Relaxed structures: amorphous Fe82B11P7

A learned potential made each cell by melting and quenching, and DFT then relaxed it at 0 K.

A cell of the glass, with its volume free (11 B, 82 Fe and 7 P atoms), relaxed in r2SCAN:
100
Lattice="10.394 0 0 0 10.394 0 0 0 10.394" pbc="T T T"
Fe 2.878 5.797 0.002
Fe 0.085 2.656 0.113
B 4.958 6.239 0.076
Fe 5.011 9.768 0.056
Fe 4.433 1.815 0.193
P 2.209 1.651 0.516
Fe 2.482 9.548 0.453
P 7.252 9.021 0.791
B 2.104 7.513 0.949
Fe 6.254 3.152 1.017
Fe 8.869 4.923 1.011
Fe 0.216 8.68 1.134
Fe 4.145 7.679 1.327
Fe 2.309 3.89 1.519
Fe 8.849 0.054 1.631
Fe 6.404 6.942 1.647
Fe 4.728 4.863 1.731
Fe 8.301 2.414 1.816
Fe 0.57 6.246 1.816
Fe 6.164 0.807 2.028
Fe 10.381 3.643 2.345
Fe 1.398 0.557 2.377
Fe 8.789 7.573 2.358
Fe 4.079 9.917 2.394
Fe 3.619 1.819 2.675
Fe 7.238 4.772 2.659
Fe 2.836 6.223 2.762
Fe 2.08 8.609 2.794
P 9.893 1.516 3.283
Fe 7.143 9.232 3.257
Fe 5.663 2.974 3.498
Fe 10.097 9.655 3.605
Fe 3.356 3.92 3.773
P 0.447 7.402 3.82
Fe 9.325 5.584 3.863
Fe 5.008 5.71 3.924
Fe 4.95 8.159 3.87
Fe 7.752 1.135 3.964
Fe 1.194 4.8 3.995
Fe 7.153 6.769 4.051
Fe 5.322 0.349 4.345
Fe 1.43 2.275 4.388
Fe 8.979 3.217 4.544
Fe 2.753 10.352 4.641
Fe 2.862 7.679 4.891
B 2.953 5.553 4.984
Fe 6.997 4.481 5.06
Fe 8.934 8.024 5.082
B 6.691 8.434 5.168
Fe 3.748 2.121 5.282
Fe 10.002 0.785 5.68
Fe 6.17 2.343 5.715
Fe 0.773 8.92 5.781
Fe 0.828 6.388 5.856
Fe 7.283 10.278 5.935
B 8.143 1.752 5.995
P 0.046 4.259 5.992
Fe 4.623 4.384 6.009
Fe 6.033 6.444 6.172
Fe 8.614 5.754 6.264
Fe 2.28 3.893 6.386
Fe 5.102 8.572 6.529
Fe 4.724 0.508 6.795
Fe 3.315 6.45 6.831
Fe 1.9 1.268 6.893
Fe 8.634 3.358 6.997
Fe 2.923 9.217 6.995
Fe 7.531 8.119 7.082
P 9.267 9.499 7.1
B 1.626 7.609 7.514
Fe 6.532 4.202 7.735
Fe 9.825 7.348 7.724
Fe 6.836 1.726 7.778
Fe 4.333 2.64 7.82
B 3.428 4.665 8.012
Fe 0.353 3.06 8.055
Fe 1.431 5.535 8.06
Fe 9.126 1.126 8.176
P 7.406 6.316 8.245
Fe 0.927 9.508 8.296
Fe 4.987 6.034 8.363
B 4.602 9.483 8.397
Fe 6.664 9.824 8.352
Fe 9.232 5.079 8.704
Fe 3.104 0.487 8.938
B 5.226 0.901 8.891
Fe 3.286 7.915 9.089
Fe 2.378 3.296 9.228
B 5.988 2.733 9.353
Fe 8.907 9.403 9.502
Fe 8.175 3.076 9.563
Fe 6.101 7.796 9.556
Fe 0.853 7.335 9.651
Fe 4.553 4.181 9.782
Fe 0.469 0.349 10.227
Fe 6.997 0.977 10.203
Fe 6.767 5.186 10.153
B 8.996 1.228 10.296
Fe 0.581 4.884 10.264
Fe 8.776 7.081 10.295

A cell of the glass, with its volume free (11 B, 82 Fe and 7 P atoms), relaxed in r2SCAN:
100
Lattice="10.4135 0 0 0 10.4135 0 0 0 10.4135" pbc="T T T"
Fe 9.519 8.895 0.03
Fe 6.773 4.49 0.091
Fe 6.056 2.076 0.201
Fe 3.343 8.206 0.221
P 1.804 3.414 0.453
Fe 2.047 5.743 0.457
Fe 10.163 2.483 0.72
Fe 8.093 6.753 0.651
Fe 5.758 7.656 0.719
Fe 4.124 3.714 0.915
P 0.05 6.926 0.979
Fe 9.453 4.813 1.052
B 3.818 6.565 1.276
Fe 7.58 9.158 1.292
Fe 1.221 9.492 1.318
P 3.474 10.09 1.598
Fe 1.838 1.591 1.861
Fe 8.11 2.708 1.902
B 6.069 3.276 1.923
Fe 5.574 5.589 1.893
Fe 9.46 0.333 1.978
Fe 6.666 0.731 2.088
Fe 4.376 1.707 2.233
Fe 1.858 7.359 2.388
Fe 1.174 4.119 2.634
Fe 9.529 8.42 2.631
B 6.077 9.04 2.565
Fe 4.36 7.951 2.715
Fe 3.211 5.453 2.866
B 9.436 4.087 3.032
Fe 7.378 4.719 3.039
Fe 7.139 7.303 3.006
B 3.019 3.066 3.075
B 8.274 1.223 3.518
Fe 10.01 2.233 3.486
Fe 4.885 3.85 3.456
Fe 9.604 6.113 3.488
Fe 2.326 10.056 3.588
Fe 4.86 10.241 3.604
Fe 6.441 2.129 3.981
Fe 7.477 9.842 3.957
Fe 1.714 1.892 4.298
Fe 5.076 6.092 4.291
Fe 0.673 8.256 4.468
Fe 9.894 10.377 4.474
Fe 1.605 6.162 4.702
Fe 3.148 8.055 4.742
Fe 4.062 2.007 4.891
Fe 0.392 4.056 4.95
Fe 2.853 4.202 4.856
Fe 8.658 8.088 4.986
Fe 8.484 3.914 5.066
Fe 7.346 6.135 5.095
Fe 5.815 8.29 5.112
B 3.679 10.267 5.29
Fe 6.15 4.096 5.575
Fe 5.747 0.202 5.797
Fe 7.976 1.578 5.78
Fe 1.738 10.163 6.051
Fe 10.316 1.705 6.158
Fe 9.719 6.198 6.193
B 10.178 8.9 6.175
Fe 3.915 6.337 6.429
Fe 1.978 2.76 6.632
P 5.753 2.192 6.674
Fe 8.241 9.756 6.73
B 7.782 5.093 6.802
Fe 4.063 3.848 6.86
Fe 1.456 7.722 6.878
Fe 3.85 8.846 6.874
Fe 1.599 5.154 6.95
Fe 9.646 3.934 7.236
Fe 7.145 7.228 7.196
Fe 3.813 0.997 7.28
P 6.007 9.236 7.457
Fe 5.83 5.321 7.861
Fe 0.164 9.838 7.868
Fe 7.311 3.323 7.971
P 1.606 1.094 8.078
Fe 9.426 7.821 8.12
Fe 6.807 0.795 8.317
Fe 9.167 1.619 8.307
Fe 2.821 6.75 8.539
Fe 8.295 5.683 8.718
Fe 4.986 2.988 8.844
Fe 4.949 7.782 8.76
Fe 2.716 9.649 8.808
B 8.814 10.024 8.799
Fe 0.765 3.04 8.861
Fe 0.335 5.758 8.945
Fe 2.839 4.277 8.967
Fe 7.259 8.718 9.298
B 6.568 6.567 9.464
P 8.912 3.596 9.586
Fe 1.115 8.028 9.593
Fe 4.581 5.704 9.944
Fe 0.369 0.486 9.987
Fe 3.225 1.539 10.064
Fe 5.147 10.264 10.171
Fe 8.113 0.782 10.373

A cell of the glass, with its volume free (11 B, 82 Fe and 7 P atoms), relaxed in r2SCAN:
100
Lattice="10.3934 0 0 0 10.3934 0 0 0 10.3934" pbc="T T T"
P 4.558 0.442 0.321
Fe 6.766 3.89 0.258
Fe 4.058 4.15 0.311
Fe 7.943 9.29 0.385
Fe 4.751 8.598 0.725
Fe 0.403 9.304 0.696
Fe 2.391 7.623 1.084
Fe 6.349 6.152 1.239
B 8.114 7.295 1.166
Fe 1.439 4.918 1.323
Fe 5.144 2.235 1.532
Fe 8.773 4.769 1.507
Fe 10.257 7.003 1.549
P 6.887 0.369 1.632
Fe 9.232 0.618 1.58
Fe 2.461 2.489 1.631
Fe 2.806 10.29 1.651
Fe 7.767 2.462 2.025
Fe 3.966 5.882 2.224
Fe 6.582 8.376 2.281
P 0.857 0.844 2.441
Fe 0.02 3.008 2.399
B 3.971 3.757 2.471
Fe 6.093 4.257 2.659
Fe 8.971 8.708 2.673
Fe 4.995 0.108 2.766
Fe 1.206 8.985 3.008
Fe 1.838 6.611 3.147
Fe 3.761 8.295 3.085
Fe 8.043 6.382 3.227
Fe 10.318 5.247 3.439
Fe 2.1 4.017 3.543
Fe 7.414 10.34 3.741
Fe 8.4 3.949 3.824
Fe 5.582 6.775 3.836
Fe 4.025 2.212 4.017
Fe 9.161 1.745 4.05
B 5.621 9.003 4.072
Fe 6.511 2.346 4.397
Fe 4.303 4.639 4.398
B 3.505 6.611 4.455
Fe 10.138 7.432 4.472
Fe 1.522 1.726 4.576
Fe 9.996 9.975 4.63
Fe 3.261 10.252 4.555
Fe 6.63 4.982 5.016
Fe 7.452 8.065 4.956
Fe 2.124 8.138 5.152
Fe 0.145 3.601 5.343
Fe 5.483 0.349 5.35
Fe 1.482 5.774 5.382
Fe 4.591 8.091 5.647
Fe 8.92 5.607 5.774
Fe 8.069 0.422 5.946
B 10.016 1.528 5.944
Fe 2.718 3.553 5.868
Fe 8.124 2.971 6.118
Fe 1.437 10.231 6.207
Fe 3.83 5.864 6.531
Fe 9.291 8.53 6.497
Fe 3.631 1.542 6.587
Fe 5.385 3.467 6.566
Fe 6.334 6.603 6.811
B 9.884 0.054 6.874
B 7.107 4.663 6.998
Fe 6.453 9.042 6.98
Fe 4.012 9.728 7.226
Fe 6.444 1.206 7.449
Fe 1.137 2.214 7.388
Fe 1.469 4.782 7.512
Fe 0.065 6.731 7.452
Fe 2.234 7.787 7.493
B 7.902 7.741 7.741
Fe 9.673 3.998 7.883
Fe 9.186 1.579 8.14
P 2.244 0.39 8.216
P 3.487 3.728 8.175
Fe 8.145 5.812 8.291
Fe 4.558 7.662 8.309
Fe 8.216 9.791 8.348
Fe 7.409 3.304 8.449
Fe 0.373 9.562 8.537
Fe 5.443 5.104 8.611
Fe 5.278 2.45 9.136
Fe 5.739 9.86 9.123
Fe 2.71 5.882 9.211
Fe 9.217 7.795 9.441
Fe 6.719 7.511 9.486
P 1.072 7.542 9.599
Fe 3.108 1.798 9.73
Fe 1.453 3.533 9.693
B 8.564 4.484 9.746
Fe 2.812 9.228 9.707
Fe 10.366 5.463 9.795
B 9.381 0.268 9.896
Fe 7.404 1.299 9.98
Fe 0.911 1.128 10.298
Fe 9.445 2.755 10.314
B 8.188 6.072 10.34
P 4.541 6.49 10.372

A cell of the glass, with its volume free (11 B, 82 Fe and 7 P atoms), relaxed in r2SCAN:
100
Lattice="10.3855 0 0 0 10.3855 0 0 0 10.3855" pbc="T T T"
Fe 4.834 6.38 0.069
Fe 10.073 9.957 0.113
Fe 6.076 2.05 0.188
Fe 2.249 7.277 0.348
Fe 9.664 4.364 0.432
B 3.987 8.789 0.435
Fe 9.756 7.152 0.529
Fe 0.357 2.044 0.609
Fe 7.201 10.176 0.562
Fe 1.745 4.072 0.946
Fe 4.336 4.043 0.998
Fe 3.255 1.844 1.154
Fe 6.614 4.694 1.294
Fe 7.161 7.466 1.268
B 8.706 8.896 1.418
Fe 8.236 2.598 1.601
Fe 4.957 10.308 1.613
P 1.324 0.348 1.841
P 3.403 5.989 1.816
Fe 4.919 7.802 2.003
B 6.813 1.038 2.134
Fe 8.605 5.665 2.169
Fe 1.01 6.263 2.214
Fe 0.319 8.729 2.152
Fe 9.237 0.479 2.301
Fe 2.711 8.705 2.344
Fe 5.56 2.642 2.55
Fe 0.011 3.99 2.872
Fe 7.128 9.491 2.923
Fe 1.562 2.246 2.998
Fe 2.933 4.267 3.1
Fe 3.295 0.518 3.275
Fe 8.8 7.882 3.379
Fe 5.524 4.914 3.53
Fe 7.809 3.864 3.574
P 6.469 7.398 3.679
Fe 5.476 0.694 3.909
Fe 3.38 6.829 3.922
Fe 7.638 1.371 4.082
P 9.856 6 4.061
Fe 1.143 10.291 4.095
Fe 0.934 7.781 4.329
Fe 4.757 8.822 4.3
Fe 9.752 2.134 4.45
Fe 4.017 2.715 4.585
B 6.153 2.856 4.551
B 2.662 8.855 4.551
B 3.873 4.98 4.844
Fe 1.619 5.491 4.826
B 2.293 1.497 4.856
Fe 7.632 5.918 4.924
Fe 9.37 9.891 4.855
Fe 1.381 3.249 5.181
Fe 7.09 9.397 5.531
Fe 3.455 0.045 5.646
Fe 5.345 6.656 5.634
Fe 7.814 3.331 5.844
Fe 9.67 4.811 5.925
Fe 9.166 7.556 5.915
Fe 5.961 1.4 6.123
Fe 5.454 4.039 6.216
Fe 3.056 7.648 6.326
Fe 1.046 9.07 6.346
Fe 0.814 1.11 6.385
Fe 8.497 1.132 6.549
B 9.929 2.828 6.489
Fe 3.123 2.228 6.742
Fe 3.263 4.866 6.744
Fe 0.834 6.449 6.86
Fe 5.07 8.975 7.059
Fe 7.265 5.355 7.259
B 4.579 0.553 7.406
Fe 1.216 3.811 7.45
Fe 7.153 7.805 7.495
Fe 9.168 9.477 7.542
Fe 2.771 10.094 7.847
Fe 7.26 2.657 8
Fe 5.047 6.412 7.991
Fe 4.93 2.341 8.131
Fe 6.764 0.03 8.238
Fe 9.335 4.264 8.267
Fe 9.254 6.73 8.27
Fe 10.189 2.045 8.445
P 2.605 6.387 8.381
P 0.707 0.05 8.503
Fe 0.934 8.153 8.751
Fe 3.596 8.234 8.928
Fe 2.252 1.944 9.085
Fe 3.01 4.271 9.13
Fe 5.586 4.286 9.205
B 0.826 3.559 9.498
Fe 0.765 5.656 9.5
Fe 4.512 0.275 9.57
Fe 7.262 6.188 9.623
Fe 5.839 8.448 9.643
Fe 8.284 8.573 9.604
Fe 8.473 1.222 9.698
B 4.149 2.608 9.89
P 7.705 3.704 9.91
Fe 2.26 9.918 10.378
